Relaxed structures: Fm-3m Li2S(111) on R-3m RbHoS2(0001)

2 cells of Li2S(111) on 2 of RbHoS2(0001), with [10-1] along [11-20]; the film is strained by +0.5% and +0.5% in the plane and −0.1% along its normal. The learned potential PET-MAD placed the film on the substrate, for up to three pairs of terminations. DFT then relaxed up to 6 Å on each side of the interface, with the rest of the substrate held and the rest of the film rigid, and the same atoms of each slab alone.

The interface (6 Ho, 24 Li, 6 Rb and 24 S atoms), relaxed in r2SCAN+rVV10:
60
Lattice="-2.0112 3.4836 0 -6.0337 -3.4836 0 0 0 56" pbc="T T F"
Rb -4.047 -0.014 6.989
S -2.02 -1.164 9.045
S -6.033 -1.158 9.068
Ho -2.001 1.166 10.514
Ho -4.045 -2.333 10.552
S -4.012 0.009 12.028
S -0.016 -0.006 12.027
Rb -6.034 -1.161 14.341
Rb -2.011 -1.161 14.341
S -4.022 -2.322 16.679
S -2.011 1.161 16.679
Ho -4.022 0 18.143
Ho 0 0 18.143
S -6.034 -1.161 19.608
S -2.011 -1.161 19.608
Rb -4.022 -2.322 21.946
Rb -2.011 1.161 21.946
S -4.02 0.007 24.316
S -0.022 -0.007 24.288
Ho -6.068 -1.174 25.759
Ho -2.002 -1.15 25.792
S -4.06 -2.337 27.178
S -1.996 1.175 27.313
Rb -4.131 -0.052 29.208
Li -1.621 1.417 30.68
Li -3.856 -2.197 31.623
S -1.804 -1.011 31.798
S -5.837 -1.018 31.982
Li -3.67 0.234 32.738
Li -5.929 -3.393 32.755
Li -5.829 -1.012 34.392
Li -1.809 -1.013 34.372
S -5.837 -3.339 35.21
S -3.809 0.154 35.19
Li -3.818 -2.173 36.024
Li -1.806 1.31 36.024
Li -5.829 -3.334 37.656
Li -3.818 0.149 37.656
S -3.818 -2.173 38.472
S -1.806 1.31 38.472
Li -5.829 -1.012 39.288
Li -1.806 -1.012 39.288
Li -3.818 -2.173 40.919
Li -1.806 1.31 40.919
S -5.829 -1.012 41.736
S -1.806 -1.012 41.736
Li -5.829 -3.334 42.551
Li -3.818 0.149 42.551
Li -5.829 -1.012 44.183
Li -1.806 -1.012 44.183
S -5.829 -3.335 44.982
S -3.817 0.149 44.982
Li -3.819 -2.175 45.805
Li -1.808 1.309 45.805
Li -5.827 -3.333 47.418
Li -3.816 0.15 47.418
S -3.818 -2.173 48.26
S -1.807 1.31 48.26
Li -5.831 -1.013 48.909
Li -1.808 -1.013 48.909

The strained slab of Fm-3m Li2S(111) alone (24 Li and 12 S atoms), relaxed in r2SCAN+rVV10:
36
Lattice="-2.0112 3.4836 0 -6.0337 -3.4836 0 0 0 30.72" pbc="T T F"
Li -3.831 -2.17 6.554
Li -1.82 1.313 6.554
S -5.842 -1.01 7.205
S -1.82 -1.01 7.205
Li -5.843 -3.332 8.046
Li -3.832 0.152 8.046
Li -5.845 -1.011 9.658
Li -1.822 -1.011 9.658
S -5.846 -3.333 10.483
S -3.834 0.15 10.483
Li -3.836 -2.172 11.281
Li -1.824 1.311 11.281
Li -5.847 -3.333 12.913
Li -3.836 0.15 12.913
S -3.836 -2.172 13.729
S -1.824 1.311 13.729
Li -5.847 -1.011 14.545
Li -1.824 -1.011 14.545
Li -3.836 -2.172 16.177
Li -1.824 1.311 16.177
S -5.847 -1.011 16.993
S -1.824 -1.011 16.993
Li -5.847 -3.333 17.808
Li -3.836 0.15 17.808
Li -5.847 -1.011 19.441
Li -1.824 -1.011 19.441
S -5.847 -3.334 20.239
S -3.835 0.15 20.239
Li -3.837 -2.174 21.062
Li -1.826 1.31 21.062
Li -5.845 -3.333 22.675
Li -3.834 0.151 22.675
S -3.836 -2.172 23.517
S -1.825 1.311 23.517
Li -5.849 -1.012 24.166
Li -1.826 -1.012 24.166
